Relaxed structures: CuZn(110) on Zr-ended SrZrO3(101) (orthorhombic perovskite structure)

The metal film is strained to fit the substrate, and the learned potential PET-MAD placed it. DFT then relaxed the substrate's upper half and the film's two nearest planes, with the rest of the film rigid.

The interface (24 Cu, 24 O, 8 Sr, 24 Zn and 8 Zr atoms), relaxed in r2SCAN+rVV10:
88
Lattice="0 8.1875 0 -8.2028 0 0 0 0 26.1101" pbc="T T F"
O -3.817 0.35 5.502
O -3.817 3.743 5.502
O -0.202 4.5 5.5
Sr -6.499 6.141 5.531
Sr -2.002 6.142 5.512
O -0.201 7.784 5.501
Sr -5.771 2.047 5.718
Sr -1.976 2.047 5.717
O -7.9 2.047 7.051
O -6.089 4.44 7.231
O -6.089 7.843 7.231
O -3.619 6.141 7.321
Zr -8.147 0.014 7.489
Zr -8.147 4.08 7.487
Zr -4.026 4.1 7.489
Zr -4.026 8.182 7.489
O -1.981 0.325 7.832
O -4.417 2.047 7.765
O -1.981 3.769 7.832
O -0.16 6.141 7.92
Sr -6.177 6.141 9.468
Sr -2.079 6.142 9.533
O -7.787 0.34 9.585
O -7.787 3.756 9.584
O -4.348 4.413 9.609
O -4.348 7.87 9.61
Sr -1.843 2.048 9.727
Sr -5.991 2.048 9.809
O -1.96 4.188 11.125
O -1.96 8.096 11.126
O -3.918 2.049 11.239
O -8.015 6.143 11.152
Zr -3.979 0 11.575
Zr -8.136 4.146 11.557
Zr -3.979 4.098 11.575
Zr -8.135 8.139 11.558
O -0.019 2.049 11.827
O -6.064 0.136 11.896
O -6.064 3.963 11.894
O -4.117 6.142 11.942
Zn -7.614 2.051 13.825
Zn -4.667 6.145 13.925
Cu -6.099 0.05 14.014
Cu -6.102 4.055 14.012
Zn -4.597 2.053 14.121
Zn -2.03 2.052 14.105
Zn -1.945 6.146 14.125
Zn -7.509 6.146 14.17
Cu -0.653 4.109 14.447
Cu -0.655 8.182 14.448
Cu -3.309 0.001 14.466
Cu -3.308 4.103 14.467
Cu -6.199 2.063 15.955
Cu -6.011 6.158 16.14
Cu -0.593 2.061 16.223
Cu -3.396 6.154 16.235
Zn -4.781 0.069 16.393
Cu -3.338 2.063 16.397
Zn -7.404 4.137 16.403
Zn -4.783 4.059 16.392
Cu -0.612 6.156 16.395
Zn -7.404 8.179 16.403
Zn -1.981 0.01 16.505
Zn -1.979 4.117 16.505
Cu -6.084 0.073 18.523
Cu -3.349 0.073 18.523
Cu -0.615 0.073 18.523
Zn -7.451 2.119 18.523
Zn -4.717 2.119 18.523
Zn -1.982 2.119 18.523
Cu -6.084 4.166 18.523
Cu -3.349 4.166 18.523
Cu -0.615 4.166 18.523
Zn -7.451 6.213 18.523
Zn -4.717 6.213 18.523
Zn -1.982 6.213 18.523
Zn -7.451 0.073 20.578
Zn -4.717 0.073 20.578
Zn -1.982 0.073 20.578
Cu -6.084 2.119 20.578
Cu -3.349 2.119 20.578
Cu -0.615 2.119 20.578
Zn -7.451 4.166 20.578
Zn -4.717 4.166 20.578
Zn -1.982 4.166 20.578
Cu -6.084 6.213 20.578
Cu -3.349 6.213 20.578
Cu -0.615 6.213 20.578

The strained film alone (24 Cu and 24 Zn atoms), relaxed in r2SCAN+rVV10:
48
Lattice="0 8.1875 0 -8.2028 0 0 0 0 26.1101" pbc="T T F"
Zn -7.43 2.061 14.093
Zn -4.717 2.061 14.063
Zn -1.983 2.061 14.082
Zn -7.459 6.155 14.058
Zn -4.711 6.155 14.058
Zn -1.979 6.155 14.073
Cu -6.082 0.004 14.321
Cu -3.354 0.013 14.332
Cu -0.611 0.018 14.331
Cu -6.084 4.117 14.326
Cu -3.353 4.109 14.332
Cu -0.611 4.104 14.33
Cu -6.051 2.072 16.329
Cu -3.353 2.071 16.325
Cu -0.606 2.071 16.318
Cu -6.09 6.166 16.291
Cu -3.347 6.165 16.316
Cu -0.607 6.165 16.324
Zn -7.443 0.037 16.407
Zn -4.71 0.017 16.42
Zn -1.979 0.026 16.412
Zn -7.443 4.109 16.406
Zn -4.71 4.128 16.42
Zn -1.979 4.119 16.412
Cu -6.084 0.073 18.523
Cu -3.349 0.073 18.523
Cu -0.615 0.073 18.523
Zn -7.451 2.119 18.523
Zn -4.717 2.119 18.523
Zn -1.982 2.119 18.523
Cu -6.084 4.166 18.523
Cu -3.349 4.166 18.523
Cu -0.615 4.166 18.523
Zn -7.451 6.213 18.523
Zn -4.717 6.213 18.523
Zn -1.982 6.213 18.523
Zn -7.451 0.073 20.578
Zn -4.717 0.073 20.578
Zn -1.982 0.073 20.578
Cu -6.084 2.119 20.578
Cu -3.349 2.119 20.578
Cu -0.615 2.119 20.578
Zn -7.451 4.166 20.578
Zn -4.717 4.166 20.578
Zn -1.982 4.166 20.578
Cu -6.084 6.213 20.578
Cu -3.349 6.213 20.578
Cu -0.615 6.213 20.578

The substrate's slab alone (24 O, 8 Sr and 8 Zr atoms), relaxed in r2SCAN+rVV10:
40
Lattice="0 8.1875 0 -8.2028 0 0 0 0 26.1101" pbc="T T F"
O -3.817 0.35 5.502
O -3.817 3.743 5.502
O -0.202 4.5 5.5
Sr -6.499 6.141 5.531
Sr -2.002 6.142 5.512
O -0.201 7.784 5.501
Sr -5.771 2.047 5.717
Sr -1.976 2.047 5.717
O -7.9 2.047 7.051
O -6.089 4.44 7.231
O -6.089 7.843 7.231
O -3.619 6.141 7.321
Zr -8.147 0.014 7.489
Zr -8.147 4.08 7.487
Zr -4.026 4.1 7.489
Zr -4.026 8.182 7.489
O -1.981 0.325 7.832
O -4.417 2.047 7.765
O -1.981 3.769 7.832
O -0.16 6.141 7.92
Sr -6.216 6.14 9.538
O -7.797 0.318 9.567
O -7.798 3.776 9.566
O -4.304 4.422 9.605
Sr -2.05 6.14 9.643
O -4.304 7.859 9.605
Sr -1.929 2.046 9.819
Sr -5.959 2.047 9.867
O -1.962 4.172 11.272
O -8.057 6.14 11.287
O -1.962 8.108 11.27
O -3.918 2.046 11.385
Zr -8.086 0.026 11.507
Zr -8.086 4.066 11.507
Zr -4.04 4.166 11.554
Zr -4.04 8.115 11.554
O -6.065 0.108 11.788
O -0.097 2.046 11.789
O -6.065 3.984 11.788
O -3.976 6.14 12.006

The strained film alone (24 Cu and 24 Zn atoms), relaxed in r2SCAN+rVV10:
48
Lattice="0 8.1875 0 -8.2028 0 0 0 0 26.1101" pbc="T T F"
Zn -7.856 2.276 13.712
Zn -5.122 2.276 13.712
Zn -2.387 2.276 13.712
Zn -7.856 6.37 13.712
Zn -5.122 6.37 13.712
Zn -2.387 6.37 13.712
Cu -6.489 0.229 13.954
Cu -3.754 0.229 13.954
Cu -1.02 0.229 13.954
Cu -6.489 4.323 13.954
Cu -3.754 4.323 13.954
Cu -1.02 4.323 13.954
Cu -6.488 2.274 15.988
Cu -3.754 2.274 15.988
Cu -1.02 2.274 15.988
Cu -6.488 6.368 15.988
Cu -3.754 6.368 15.988
Cu -1.02 6.368 15.988
Zn -7.856 0.228 16.053
Zn -5.122 0.228 16.053
Zn -2.388 0.228 16.053
Zn -7.856 4.322 16.053
Zn -5.122 4.322 16.053
Zn -2.388 4.322 16.053
Cu -6.488 0.232 18.163
Cu -3.754 0.232 18.163
Cu -1.02 0.232 18.163
Zn -7.855 2.279 18.163
Zn -5.121 2.279 18.163
Zn -2.387 2.279 18.163
Cu -6.488 4.326 18.163
Cu -3.754 4.326 18.163
Cu -1.02 4.326 18.163
Zn -7.855 6.372 18.163
Zn -5.121 6.372 18.163
Zn -2.387 6.372 18.163
Zn -7.855 0.232 20.218
Zn -5.121 0.232 20.218
Zn -2.387 0.232 20.218
Cu -6.488 2.279 20.219
Cu -3.754 2.279 20.219
Cu -1.02 2.279 20.219
Zn -7.855 4.326 20.218
Zn -5.121 4.326 20.218
Zn -2.387 4.326 20.218
Cu -6.488 6.372 20.219
Cu -3.754 6.372 20.219
Cu -1.02 6.372 20.219
